Relaxed structures: PbTi0.25Ge0.75O3/CaSnO3 on NdGaO3(001)

Each layer is strained to the substrate's lattice, and an alloy is one ordered cell. In a superlattice, the layers' middles were held while the interfaces relaxed.

Bulk PbTi0.25Ge0.75O3, strained in its (001) plane, started from a⁻a⁻c⁻ tilts (PbTi0.25Ge0.75O3), relaxed in r2SCAN:
{"group": "P-1", "cell": {"a": 5.47, "b": 5.47, "c": 7.72, "alpha": 90.0, "beta": 90.0, "gamma": 90.0}, "sites": [["Ge", "1b", 0, 0, 0.5], ["Ge", "1e", 0.5, 0.5, 0], ["Ge", "1h", 0.5, 0.5, 0.5], ["O", "2i", 0.0004, 0, 0.2565], ["O", "2i", 0.2499, 0.7493, 0.5002], ["O", "2i", 0.2507, 0.2499, 0.5003], ["O", "2i", 0.2545, 0.2548, 0.9998], ["O", "2i", 0.2548, 0.7455, 0.9998], ["O", "2i", 0.4995, 0.5, 0.2533], ["Pb", "2i", 0.0001, 0.5, 0.2539], ["Pb", "2i", 0.5, 0, 0.7461], ["Ti", "1a", 0, 0, 0]]}

A superlattice of the two layers (11 Ca, 10 Ge, 72 O, 13 Pb, 11 Sn and 3 Ti atoms), relaxed in r2SCAN:
120
Lattice="5.47 0 0 0 5.47 0 -0.0008 0.0001 47.1948" pbc="T T T"
Ge 2.683 2.718 0.14
Sn 0.001 5.446 0.076
O 3.839 1.245 0.366
O 4.212 3.86 0.371
Ca 5.423 2.51 1.959
O 2.28 2.859 1.992
Ca 2.75 5.231 1.961
O 0.445 0.144 2.051
O 3.756 1.028 3.618
O 4.423 3.772 3.609
Sn 2.743 2.724 4.025
Sn 5.44 5.463 4.049
O 1.056 1.654 4.436
O 1.662 4.384 4.424
Ca 2.659 0.262 6.017
O 3.272 2.547 6.033
Ca 0.064 2.995 6.027
O 4.921 5.279 6.041
O 1.066 1.661 7.607
O 1.669 4.396 7.607
Sn 0 0 8.039
Sn 2.735 2.735 8.039
O 3.801 1.074 8.471
O 4.404 3.809 8.471
O 0.541 0.183 10.049
Ca 5.406 2.467 10.049
O 2.194 2.918 10.049
Ca 2.799 5.202 10.049
O 3.801 1.074 11.627
O 4.404 3.809 11.627
Sn 0 0 12.058
Sn 2.735 2.735 12.058
O 1.066 1.661 12.49
O 1.669 4.396 12.49
Ca 2.671 0.268 14.068
O 3.276 2.552 14.068
Ca 0.064 3.003 14.068
O 4.929 5.287 14.068
O 1.065 1.656 15.62
O 1.663 4.396 15.651
Sn 5.459 0.008 16.066
Sn 2.73 2.731 16.068
O 3.788 1.07 16.499
O 4.397 3.813 16.513
O 0.511 0.208 18.063
Ca 5.389 2.494 18.109
O 2.197 2.88 18.064
Ca 2.779 5.192 18.086
O 3.794 1.087 19.698
O 4.367 3.826 19.719
Sn 0.006 0.005 20.056
Sn 2.686 2.712 20.078
O 1.712 4.46 20.276
O 0.958 1.753 20.485
O 5.288 5.323 22.145
Pb 2.705 0 22.181
O 3.079 2.814 22.154
Ca 5.457 2.826 22.32
O 1.384 1.446 23.899
O 1.426 4.076 23.942
Ti 5.439 0.025 24.04
Ge 2.762 2.749 24.04
O 4.131 1.417 24.117
O 4.131 4.067 24.199
O 0.1 0.018 26.048
Pb 2.73 0.002 26.043
O 2.658 2.706 26
Pb 0.008 2.757 26.029
Ge 0.015 0.009 27.906
O 4.107 1.371 27.881
Ge 2.734 2.733 27.909
O 1.388 4.104 27.94
O 4.106 4.101 27.857
O 1.388 1.367 27.968
O 2.778 2.746 29.812
Pb 5.463 2.738 29.812
Pb 2.736 5.468 29.81
O 5.449 5.461 29.781
Ti 0 0 31.756
O 1.392 1.393 31.754
O 4.077 1.393 31.758
Ge 2.735 2.735 31.756
O 1.393 4.077 31.755
O 4.077 4.077 31.758
O 0.002 0.001 33.736
Pb 2.735 0 33.716
Pb 0 2.735 33.716
O 2.731 2.734 33.712
Ge 0 0 35.616
O 1.368 1.37 35.618
O 4.1 1.369 35.614
Ge 2.735 2.735 35.616
O 1.369 4.102 35.618
O 4.101 4.1 35.613
Pb 2.734 0 37.515
O 5.467 0 37.496
Pb -0.001 2.735 37.515
O 2.738 2.736 37.52
O 1.392 4.085 39.447
Ti 0.012 0.005 39.472
O 1.39 1.401 39.45
O 4.076 1.402 39.496
Ge 2.734 2.74 39.477
O 4.073 4.086 39.493
O 0.061 0.014 41.445
Pb 0.013 2.734 41.422
O 2.659 2.762 41.434
Pb 2.746 5.463 41.424
O 4.124 1.402 43.235
O 4.088 4.141 43.244
Ge 5.457 0.009 43.32
O 1.364 1.399 43.401
Ge 2.761 2.74 43.351
O 1.373 4.135 43.408
O 5.34 0.05 45.205
Pb 0.021 2.719 45.195
O 2.893 2.765 45.248
Pb 2.707 5.45 45.202
O 1.189 1.646 47.094
O 1.646 4.269 47.097
